Relaxed surfaces of Cs2HgSnTe4 (I-42m)

Miller indices refer to the conventional cell with roughly a = 9.0 Å, c = 7.6 Å. A slab's termination, or an adsorbate's site, needn't be the most stable one. Unless it was free, the lattice is the bulk crystal's, which may come from another functional.

A (110) slab (4 Cs, 2 Hg, 2 Sn and 8 Te atoms), relaxed in r2SCAN+rVV10:
16
Lattice="7.4405 0 0 -3.6212 6.4998 0 0 0 29.21" pbc="T T F"
Cs -0.703 4.847 8.431
Te 0.925 1.515 9.292
Te 4.695 3.869 11.366
Te 1.072 6.057 11.413
Sn 3.806 6.499 11.411
Hg 1.864 3.273 11.452
Te 0.882 1.557 13.537
Cs 4.646 1.633 14.627
Cs -0.885 4.882 14.583
Te 2.792 4.806 15.673
Hg 7.395 0.023 17.758
Te 2.785 0.619 17.844
Te -0.837 2.807 17.797
Sn 1.896 3.249 17.799
Te 2.835 4.765 19.918
Cs 4.828 1.597 20.779

A (211) slab (6 Cs, 3 Hg, 3 Sn and 12 Te atoms), relaxed in r2SCAN+rVV10 with the first 8 atoms held:
24
Lattice="7.4405 0 0 -1.7116 11.6709 0 0 0 25.3117" pbc="T T F"
Sn 0 3.526 11.763
Cs -0.856 9.362 11.763
Te 4.7 3.129 12.024
Te 0.911 5.988 12.683
Te 2.821 9.896 12.711
Te 0.919 1.333 13.206
Hg 5.531 0.811 13.549
Cs 4.675 6.647 13.549
Cs 4.685 3.435 8.09
Te 0.989 8.519 8.394
Te 4.691 11.496 8.928
Sn 3.543 9.113 8.969
Te 0.866 3.653 9.105
Te 4.743 6.799 9.648
Cs 2.756 0.475 10.042
Hg 1.803 6.254 10.041
Sn 1.848 9.779 15.339
Cs 2.804 3.912 15.44
Te -0.852 9.319 15.562
Te 6.505 4.354 16.107
Te 4.414 0.595 16.195
Hg 0.301 6.688 16.378
Te 2.886 7.708 16.806
Cs 0.541 0.985 17.251

A (102) slab (12 Cs, 6 Hg, 6 Sn and 24 Te atoms), relaxed in r2SCAN+rVV10 with the first 18 atoms held:
48
Lattice="9.0722 0 0 0 19.6482 0 0 0 26.394" pbc="T T F"
Te 3.036 11.75 11.242
Te 7.572 13.234 11.671
Te 1.501 3.343 11.831
Cs 0 9.674 12.327
Sn 4.536 9.674 12.327
Cs 0 19.498 12.327
Hg 4.536 19.498 12.327
Te 1.501 16.005 12.822
Te 7.572 6.115 12.983
Te 3.036 7.599 13.411
Te 6.037 17.356 13.572
Sn 0 4.039 14.067
Cs 4.536 4.039 14.067
Hg 0 13.863 14.067
Cs 4.536 13.863 14.067
Te 6.037 10.37 14.563
Te 3.036 0.479 14.723
Te 7.572 1.963 15.152
Te 1.049 9.011 7.931
Cs 7.43 11.922 8.235
Te 1.16 6.314 8.413
Cs 0.225 1.325 8.638
Te 1.577 13.868 8.72
Sn 5.665 19.583 9.019
Hg 3.301 9.78 9.234
Te 7.744 17.356 9.23
Te 3.101 18.854 9.939
Te 5.843 8.762 10.009
Cs 4.531 5.255 10.239
Cs 4.572 15.461 10.405
Sn 0.082 15.251 10.55
Hg 0.212 5.747 10.87
Te 6.208 1.908 11.032
Te 1.671 11.805 15.362
Hg 4.748 7.966 15.524
Sn 4.618 18.11 15.844
Cs 0.036 17.9 15.989
Cs 9.067 8.458 16.155
Te 1.307 4.951 16.384
Te 7.637 14.507 16.455
Hg 7.837 3.933 17.16
Te 3.207 16.005 17.164
Sn 1.129 13.778 17.375
Te 6.113 19.494 17.674
Cs 4.762 12.388 17.756
Te 5.696 7.399 17.981
Cs 2.894 1.791 18.159
Te 5.585 4.702 18.463

A (100) slab (6 Cs, 3 Hg, 3 Sn and 12 Te atoms), relaxed in r2SCAN+rVV10:
24
Lattice="7.5389 0 0 0 9.0722 0 0 0 28.4533" pbc="T T F"
Te 1.99 1.454 8.211
Te 5.549 7.618 8.211
Hg 0 0 9.649
Cs 0 4.536 9.626
Sn 3.769 0 9.74
Cs 3.769 4.536 9.798
Te 5.578 1.528 11.219
Te 1.961 7.544 11.219
Te 1.79 3.044 12.714
Te 5.749 6.028 12.714
Cs 0 0 14.227
Cs 3.769 0 14.227
Sn 0 4.536 14.227
Hg 3.769 4.536 14.227
Te 5.749 3.044 15.739
Te 1.79 6.028 15.739
Te 1.961 1.528 17.234
Te 5.578 7.544 17.234
Sn 3.769 0 18.713
Cs 3.769 4.536 18.655
Hg 0 0 18.804
Cs 0 4.536 18.828
Te 5.549 1.454 20.242
Te 1.99 7.618 20.242

A (314) slab (14 Cs, 7 Hg, 7 Sn and 28 Te atoms), relaxed in r2SCAN+rVV10 with the first 22 atoms held:
56
Lattice="7.4405 0 0 3.6212 26.4705 0 0 0 27.2734" pbc="T T F"
Sn 1.91 11.639 11.801
Hg 7.44 24.874 11.801
Te 8.351 20.332 12.25
Te 10.269 24.721 12.406
Cs 6.585 8.131 12.589
Cs 4.675 21.366 12.589
Te 2.821 9.201 12.783
Te 1.079 4.739 12.916
Sn 3.819 4.623 13.376
Hg 9.35 17.858 13.376
Te 2.821 13.316 13.825
Te 4.738 17.704 13.982
Cs 1.054 1.114 14.164
Cs 6.585 14.35 14.164
Te 4.73 2.185 14.358
Te 6.61 24.193 14.491
Hg 3.819 10.841 14.951
Sn 9.35 24.076 14.951
Te 4.73 6.299 15.4
Te 6.648 10.688 15.557
Cs 1.054 7.333 15.739
Cs 6.585 20.568 15.739
Te 10.231 25.646 8.036
Te 8.206 7.412 8.512
Cs 4.49 8.58 8.881
Cs 9.991 21.929 9.053
Te 2.841 11.92 9.182
Hg 8.199 10.002 9.309
Sn 5.039 25.391 9.328
Te 6.391 23.099 9.669
Te 4.688 18.721 9.755
Te 2.722 0.877 10.645
Cs 4.424 15.048 10.573
Cs 6.374 1.94 10.694
Hg 1.901 6.123 10.651
Te 4.684 5.334 10.84
Te 6.62 11.551 11.159
Te 8.224 16.119 11.325
Sn 6.593 18.298 11.56
Te 10.237 21.612 15.863
Hg 6.317 3.874 15.976
Te 8.691 17.211 16.086
Sn 3.97 16.949 16.757
Te 10.288 25.76 16.896
Te 1.236 3.692 17.149
Te 4.511 14.327 17.195
Hg 4.383 23.274 17.51
Sn 5.485 9.427 17.64
Cs 3.032 0.173 17.711
Te 2.888 10.098 17.65
Cs 8.347 13.666 17.797
Te 4.829 18.765 18.517
Te 6.663 23.088 18.81
Cs 3.04 6.249 19.1
Cs 8.676 19.922 19.117
Te 6.641 7.673 19.198

A (512) slab (14 Cs, 7 Hg, 7 Sn and 28 Te atoms), relaxed in r2SCAN+rVV10 with the first 20 atoms held:
56
Lattice="13.0011 0 0 -0.1133 14.831 0 0 0 27.6676" pbc="T T F"
Te 11.286 9.751 11.915
Hg 3.279 4.617 12.212
Sn 9.723 12.032 12.212
Te 1.564 6.94 12.435
Cs 1.696 0.442 13.017
Cs 8.14 7.858 13.017
Te 7.112 11.551 13.042
Te 2.762 11.537 13.066
Te 8.121 1.403 13.524
Sn 6.557 3.684 13.821
Hg 0 11.099 13.821
Te 11.286 13.423 14.044
Cs 11.419 6.925 14.626
Cs 4.861 14.34 14.626
Te 3.946 3.203 14.651
Te 12.598 3.189 14.675
Te 4.842 7.885 15.133
Hg 9.836 2.751 15.43
Sn 3.279 10.166 15.43
Te 8.121 5.074 15.653
Cs 10.674 10.518 7.996
Te 12.429 6.807 8.273
Te 4.852 11.525 8.704
Te 7.775 8.659 9.206
Hg 9.888 7.086 9.495
Cs 7.873 2.403 9.608
Te 0.54 13.362 9.691
Sn 3.182 13.381 9.704
Cs 1.431 9.653 9.801
Te 9.247 13.47 9.868
Te 1.676 3.283 10.257
Sn 0.03 5.463 10.62
Hg 6.537 12.934 10.624
Te 4.853 0.442 10.845
Cs 11.449 1.414 11.414
Cs 4.829 8.705 11.392
Te 6.073 5.049 11.485
Te 10.412 4.994 11.479
Cs 1.705 5.948 16.202
Te 0.678 9.63 16.199
Te 9.228 9.653 16.279
Cs 8.09 13.376 16.373
Te 1.603 14.389 16.729
Sn 0.105 1.79 17.02
Hg 6.389 9.388 17.104
Te 4.661 11.579 17.358
Te 10.516 1.188 17.793
Te 6.255 1.36 17.948
Cs 5.025 4.929 17.889
Sn 9.223 7.42 17.852
Hg 3.596 1.363 18.001
Cs 11.815 12.3 17.98
Te 11.34 5.915 18.34
Te 1.565 3.182 18.896
Te 7.092 7.724 19.458
Cs 8.608 3.707 19.749

A (411) slab (10 Cs, 5 Hg, 5 Sn and 20 Te atoms), relaxed in r2SCAN+rVV10 with the first 16 atoms held:
40
Lattice="11.7957 0 0 -3.7386 12.452 0 0 0 26.925" pbc="T T F"
Cs 0 4.957 11.903
Hg 5.898 4.957 11.903
Te 1.186 8.599 12.09
Te 5.792 7.809 12.398
Te 4.563 11.982 12.414
Te -2.404 10.944 12.82
Cs 2.409 2.257 12.959
Sn 8.307 2.257 12.959
Cs 1.08 12.01 14.015
Hg 6.978 12.01 14.015
Te 6.004 3.199 14.202
Te 10.61 2.409 14.511
Te 9.382 6.582 14.527
Te 2.414 5.544 14.933
Sn -2.409 9.31 15.071
Cs 3.489 9.31 15.071
Te -1.334 10.189 8.231
Te 3.453 9.202 8.533
Cs 7.941 0.725 8.602
Sn 2.15 0.016 9.604
Hg 1.247 10.359 9.837
Te -0.013 1.514 9.896
Cs 6.812 10.367 9.876
Te 3.567 4.926 10.215
Te 4.653 0.748 10.33
Te 8.326 3.838 10.672
Sn 3.491 7.604 10.826
Cs 9.323 7.615 10.892
Cs 5.9 6.525 16.051
Te 7.048 10.212 16.234
Hg 0.027 6.672 16.256
Te 2.47 1.156 16.596
Te -0.192 9.481 16.681
Te 7.432 0.159 16.926
Cs 8.399 3.81 17.244
Sn 2.388 3.866 17.154
Hg 5.234 1.549 17.5
Cs 10.99 0.838 18.365
Te 0.129 4.807 18.424
Te 4.663 4.048 18.712

A (312) slab (10 Cs, 5 Hg, 5 Sn and 20 Te atoms), relaxed in r2SCAN+rVV10 with the first 14 atoms held:
40
Lattice="7.4405 0 0 0.198 18.2647 0 0 0 27.7945" pbc="T T F"
Te 4.7 4.168 11.948
Te 0.911 7.1 12.036
Cs 4.675 7.916 12.756
Cs 1.054 17.048 12.756
Te 0.919 2.638 13.458
Te 4.73 17.757 13.581
Hg 5.531 2.193 13.897
Sn 1.91 11.326 13.897
Te 6.61 10.987 14.231
Te 2.821 13.919 14.319
Cs 2.765 5.603 15.039
Cs 6.585 14.735 15.039
Te 2.828 9.457 15.741
Te 6.442 6.312 15.864
Cs 4.83 3.974 7.964
Te 4.66 7.552 8.709
Te 0.966 4.123 9.054
Te 6.426 0.255 9.604
Hg 2.462 6.548 9.736
Te 2.92 15.516 9.67
Cs 6.656 10.367 10.044
Sn 5.478 16.192 10.115
Cs 2.794 1.162 10.465
Te 6.661 14.032 11.216
Te 2.792 10.858 11.324
Sn 7.432 4.508 11.619
Hg 3.736 13.541 11.645
Hg 7.487 9.045 16.094
Sn 3.792 18.163 16.184
Te 1.077 17.761 16.497
Te 4.463 2.506 16.559
Cs 4.645 12.512 17.397
Cs 0.667 3.035 17.588
Hg 2.151 15.368 17.828
Sn 5.037 7.264 17.963
Te 4.778 16.398 18.041
Te 0.892 13.036 18.134
Te 2.76 6.359 18.884
Te 6.318 9.443 18.856
Cs 2.443 10.074 19.799

A (103) slab (20 Cs, 10 Hg, 10 Sn and 40 Te atoms), relaxed in r2SCAN+rVV10 with the first 24 atoms held:
80
Lattice="9.0722 0 0 0 28.2414 0 0 0 28.4888" pbc="T T F"
Te 1.501 8.703 12.745
Te 6.037 22.824 12.745
Cs 0 2.359 13.034
Sn 4.536 2.359 13.034
Sn 0 16.48 13.034
Cs 4.536 16.48 13.034
Te 6.037 10.136 13.322
Te 1.501 24.257 13.322
Te 3.036 13.028 14.123
Te 7.572 27.149 14.123
Hg 0 6.731 14.244
Cs 4.536 6.731 14.244
Cs 0 20.851 14.244
Hg 4.536 20.851 14.244
Te 3.036 0.433 14.366
Te 7.572 14.554 14.366
Te 6.037 3.325 15.167
Te 1.501 17.446 15.167
Cs 0 11.102 15.455
Sn 4.536 11.102 15.455
Sn 0 25.223 15.455
Cs 4.536 25.223 15.455
Te 1.501 4.758 15.744
Te 6.037 18.879 15.744
Cs 4.19 26.811 7.901
Hg 3.343 2.304 8.381
Te 8.353 8.485 8.546
Cs 7.549 4.201 8.581
Cs 2.633 18.238 8.826
Te 5.447 15.283 9.049
Te 6.074 19.999 9.015
Sn 8.166 0.12 9.194
Te 3.189 23.49 9.203
Te 5.363 12.561 9.418
Te 7.586 25.666 9.471
Te 2.187 5.342 9.619
Hg 7.904 15.935 9.997
Cs 4.777 8.307 10.227
Cs 8.976 22.133 10.349
Te 1.597 0.145 10.472
Sn 4.589 21.659 10.637
Te 5.919 1.529 10.738
Sn 0.285 7.263 10.694
Te 1.359 15.157 10.87
Cs 8.809 11.808 11.15
Te 7.633 18.397 11.453
Cs 4.533 26.134 11.737
Hg 0.085 26.202 11.845
Te 7.497 5.731 12.048
Hg 4.59 12.375 11.99
Te 2.897 19.938 12.065
Te 2.76 4.507 12.203
Te 2.76 8.954 16.286
Te 7.497 7.73 16.44
Te 2.897 21.764 16.424
Hg 4.59 1.087 16.499
Hg 0.085 15.501 16.644
Cs 4.533 15.569 16.752
Te 7.633 23.306 17.036
Cs 8.809 1.653 17.339
Te 1.359 26.545 17.618
Sn 0.285 6.198 17.795
Te 5.919 11.932 17.75
Sn 4.589 20.044 17.852
Te 1.597 13.316 18.017
Cs 8.976 19.569 18.139
Cs 4.777 5.154 18.261
Hg 7.904 25.768 18.491
Te 2.187 8.119 18.87
Te 7.586 16.036 19.018
Te 5.363 0.9 19.071
Sn 8.166 13.341 19.295
Te 3.189 18.212 19.286
Te 5.447 26.42 19.44
Te 6.074 21.704 19.474
Cs 2.633 23.465 19.663
Te 8.353 4.976 19.943
Cs 7.549 9.26 19.907
Hg 3.343 11.157 20.107
Cs 4.19 14.892 20.588

A (103) slab (32 Cs, 16 Hg, 16 Sn and 64 Te atoms), relaxed in r2SCAN+rVV10 with the first 24 atoms held:
128
Lattice="9.0722 0 0 0 28.2414 0 0 0 35.7541" pbc="T T F"
Te 7.572 7.65 16.545
Te 3.036 21.771 16.545
Cs 0 1.353 16.666
Hg 4.536 1.353 16.666
Hg 0 15.474 16.666
Cs 4.536 15.474 16.666
Te 3.036 9.176 16.787
Te 7.572 23.297 16.787
Te 6.037 12.068 17.589
Te 1.501 26.189 17.589
Sn 0 5.724 17.877
Cs 4.536 5.724 17.877
Cs 0 19.845 17.877
Sn 4.536 19.845 17.877
Te 1.501 13.501 18.166
Te 6.037 27.622 18.166
Te 3.036 2.273 18.967
Te 7.572 16.393 18.967
Cs 0 10.096 19.088
Hg 4.536 10.096 19.088
Hg 0 24.217 19.088
Cs 4.536 24.217 19.088
Te 7.572 3.798 19.209
Te 3.036 17.919 19.209
Cs 4.212 26.754 7.864
Hg 3.237 2.192 8.205
Cs 7.549 4.173 8.606
Te 8.383 8.318 8.558
Cs 2.479 18.267 8.86
Te 5.476 15.425 8.964
Te 6.025 19.891 9.046
Sn 8.1 28.195 9.051
Te 3.177 23.41 9.16
Te 5.457 12.726 9.498
Te 7.512 25.518 9.502
Te 2.189 5.152 9.743
Hg 7.878 16.016 10.063
Cs 4.817 8.128 10.293
Cs 8.959 22.103 10.307
Te 1.518 0.018 10.354
Te 5.849 1.379 10.585
Sn 4.552 21.61 10.637
Sn 0.298 7.125 10.737
Te 1.279 15.266 10.996
Cs 8.944 11.724 11.074
Te 7.597 18.549 11.456
Cs 4.457 26.08 11.727
Hg 0.06 26.176 11.824
Te 7.475 5.675 12.114
Hg 4.686 12.485 12.068
Te 2.863 19.96 12.132
Te 2.905 4.413 12.322
Te 1.583 8.575 12.7
Cs 4.561 16.601 12.739
Te 6.043 22.733 12.731
Cs 8.964 2.25 12.867
Sn 4.56 2.131 12.955
Sn 9.044 16.694 13.171
Te 6.038 10.198 13.337
Te 1.475 24.189 13.319
Te 2.986 13.058 14.126
Te 7.554 27.116 14.108
Cs 8.983 20.809 14.209
Hg 0.019 6.722 14.335
Cs 4.65 6.897 14.315
Te 7.587 14.576 14.342
Hg 4.586 20.838 14.279
Te 3.013 0.337 14.383
Te 5.967 3.29 15.058
Te 1.629 17.427 15.316
Cs 9.059 11.138 15.355
Sn 0.004 25.214 15.446
Cs 4.544 25.172 15.425
Sn 4.517 11.119 15.492
Te 1.509 4.73 15.745
Te 6.034 18.826 15.771
Te 1.498 6.743 19.983
Te 6.045 20.839 20.009
Cs 0.008 0.398 20.329
Sn 4.54 0.355 20.308
Sn 9.053 14.451 20.263
Te 6.165 8.142 20.438
Cs 4.523 14.431 20.399
Te 1.431 22.279 20.696
Te 3.051 10.993 21.412
Cs 0.114 18.672 21.439
Hg 4.555 18.847 21.42
Te 7.549 25.233 21.372
Hg 0.05 4.731 21.475
Cs 4.447 4.76 21.545
Te 7.522 12.512 21.628
Te 3.018 26.695 21.646
Te 6.011 1.38 22.435
Te 1.502 15.371 22.417
Sn 4.508 8.875 22.583
Sn 0.024 23.439 22.799
Cs 4.428 23.319 22.887
Te 1.506 2.836 23.023
Cs 0.025 8.969 23.015
Te 6.12 16.994 23.054
Te 7.441 21.157 23.432
Te 7.399 5.61 23.622
Te 2.939 19.894 23.64
Hg 0.15 13.084 23.686
Hg 4.596 27.635 23.93
Cs 8.993 27.731 24.027
Te 3.061 7.021 24.298
Cs 4.408 13.845 24.68
Te 5.815 10.303 24.758
Sn 4.834 18.444 25.017
Sn 0.016 3.96 25.117
Te 1.312 24.19 25.169
Cs 4.423 3.467 25.447
Te 6.054 25.551 25.4
Cs 0.281 17.442 25.461
Hg 3.342 9.553 25.691
Te 6.725 20.417 26.011
Te 2.976 0.052 26.252
Te 0.921 12.843 26.256
Te 7.713 2.16 26.594
Te 1.489 5.678 26.708
Sn 3.564 25.615 26.704
Te 0.94 10.145 26.791
Cs 7.015 7.302 26.894
Cs 3.013 21.396 27.148
Te 3.847 17.251 27.197
Hg 7.773 23.378 27.55
Cs 8.748 27.056 27.89

A (201) slab (12 Cs, 6 Hg, 6 Sn and 24 Te atoms), relaxed in r2SCAN+rVV10 with the first 16 atoms held:
48
Lattice="9.0722 0 0 0 17.5967 0 0 0 26.8145" pbc="T T F"
Te 7.572 10.27 12.077
Te 6.037 1.323 12.166
Cs 0 3.786 12.436
Hg 4.536 3.786 12.436
Sn 0 12.584 12.436
Cs 4.536 12.584 12.436
Te 6.037 6.249 12.705
Te 7.572 14.899 12.794
Te 3.036 15.839 14.02
Te 1.501 6.892 14.11
Cs 0 0.556 14.379
Sn 4.536 0.556 14.379
Hg 0 9.355 14.379
Cs 4.536 9.355 14.379
Te 1.501 11.817 14.648
Te 3.036 2.871 14.738
Te 7.371 16.676 8.111
Cs 4.344 1.877 8.2
Cs 8.927 10.598 8.232
Te 6.009 7.823 8.307
Te 5.87 12.906 8.614
Te 7.566 3.596 8.917
Hg 5.257 10.364 9.32
Sn 8.461 1.161 9.45
Hg 7.925 14.519 9.893
Te 3.012 4.712 10.176
Te 1.448 13.267 10.184
Cs 4.319 15.876 10.444
Sn 4.519 7 10.502
Cs 9.055 7.051 10.477
Te 1.637 0.826 10.812
Te 3.021 9.343 10.82
Te 7.557 3.798 15.995
Te 6.173 12.315 16.002
Cs 4.519 6.089 16.338
Sn 9.055 6.141 16.312
Cs 8.855 14.862 16.371
Te 7.548 8.429 16.639
Te 5.984 17.47 16.631
Hg 3.388 16.219 16.922
Sn 3.925 11.98 17.365
Hg 0.721 2.777 17.495
Te 3.03 9.545 17.897
Te 1.334 0.234 18.2
Te 1.473 5.318 18.507
Cs 4.391 2.543 18.582
Cs 8.88 11.263 18.614
Te 2.835 14.062 18.703

A (512) slab (14 Cs, 7 Hg, 7 Sn and 28 Te atoms), relaxed in r2SCAN+rVV10 with the first 20 atoms held:
56
Lattice="13.0011 0 0 -0.1133 14.831 0 0 0 28.1629" pbc="T T F"
Cs 11.532 3.193 12.509
Cs 4.975 10.608 12.509
Te 3.946 14.302 12.534
Te 12.598 14.288 12.559
Te 4.956 4.153 13.017
Sn 3.392 6.434 13.314
Hg 9.836 13.85 13.314
Te 8.234 1.342 13.537
Cs 1.809 2.26 14.118
Te 0.781 5.953 14.143
Cs 8.253 9.675 14.118
Te 9.432 5.939 14.168
Te 1.677 10.636 14.626
Hg 6.671 5.501 14.923
Sn 0.113 12.917 14.923
Te 4.956 7.825 15.146
Cs 5.088 1.327 15.727
Cs 11.532 8.742 15.727
Te 6.154 12.422 15.777
Te 10.504 12.436 15.752
Te 1.569 14.104 8.272
Cs 10.81 12.244 8.998
Te 6.221 1.121 9.229
Cs 4.671 4.867 9.173
Te 10.449 1.118 9.358
Sn 0.072 0.946 9.621
Te 11.455 5.885 9.82
Hg 3.542 0.86 10.074
Te 1.654 3.044 10.342
Cs 8.172 3.942 10.863
Te 2.943 7.748 10.888
Te 7.198 7.668 10.896
Cs 1.575 11.433 10.942
Sn 9.83 7.473 11.296
Te 8.09 12.467 11.458
Hg 0.24 7.203 11.659
Sn 6.576 14.76 11.706
Te 11.404 9.606 11.959
Te 11.621 2.229 16.281
Sn 10.05 4.462 16.565
Hg 3.341 11.922 16.63
Te 1.684 14.325 16.688
Cs 8.514 0.303 17.308
Te 7.402 4.044 17.251
Te 3.133 4.121 17.329
Cs 1.904 7.845 17.424
Hg 0.511 4.306 17.605
Te 8.207 8.759 17.767
Sn 6.638 11.012 18.126
Te 11.416 5.954 18.4
Te 12.805 10.454 18.917
Te 4.055 10.614 19.025
Hg 10.166 10.562 19.045
Cs 5.409 6.72 19.099
Cs 12.024 13.99 19.314
Te 8.208 12.38 19.949

A (413) slab (14 Cs, 7 Hg, 7 Sn and 28 Te atoms), relaxed in r2SCAN+rVV10 with the first 19 atoms held:
56
Lattice="7.4405 0 0 2.1077 25.1877 0 0 0 27.1403" pbc="T T F"
Te 2.821 14.521 11.685
Te 0.919 3.208 11.851
Te 6.61 11.593 11.864
Te 4.532 0.087 12.258
Hg 5.531 2.805 12.329
Cs 6.585 15.399 12.329
Cs 2.765 6.304 13.156
Sn 3.819 18.898 13.156
Te 4.73 21.519 13.341
Te 2.828 10.206 13.507
Te 8.519 18.591 13.519
Te 6.442 7.085 13.914
Hg 7.44 9.803 13.984
Cs 8.494 22.397 13.984
Sn 3.621 0.708 14.812
Cs 4.675 13.302 14.812
Te 4.532 3.33 14.996
Te 0.881 0.402 15.175
Te 4.738 17.204 15.162
Cs 6.727 11.086 7.913
Te 6.41 0.476 8.32
Te 6.52 14.717 8.281
Te 4.84 22.724 8.589
Cs 2.808 1.605 8.72
Te 2.866 11.295 8.976
Sn 7.397 23.389 9.018
Hg 4.354 13.792 9.439
Cs 8.569 17.579 9.408
Te 0.945 7.561 9.818
Te 4.651 4.655 10.168
Te 8.584 21.329 10.277
Sn 7.221 5.322 10.593
Te 4.704 18.197 10.631
Cs 4.732 8.525 10.689
Hg 5.65 20.883 10.717
Sn 1.902 11.896 11.507
Cs 3.012 24.531 11.506
Hg 1.957 16.81 15.537
Te 8.393 14.064 15.555
Cs 0.814 4.168 15.775
Sn 5.497 7.739 16.48
Cs 6.526 20.371 16.536
Te 6.379 10.374 16.59
Hg 3.919 23.309 16.654
Te 6.665 24.188 16.75
Te 2.804 7.348 16.787
Te 2.787 20.983 17.291
Cs 2.585 10.934 17.61
Sn 6.992 15.177 17.579
Hg 4.038 4.996 18.346
Te 8.237 17.452 18.257
Te 6.536 6.213 18.507
Cs 6.405 1.837 18.609
Te 4.707 14.371 18.567
Te 2.731 2.726 18.661
Cs 4.363 18.145 19.162
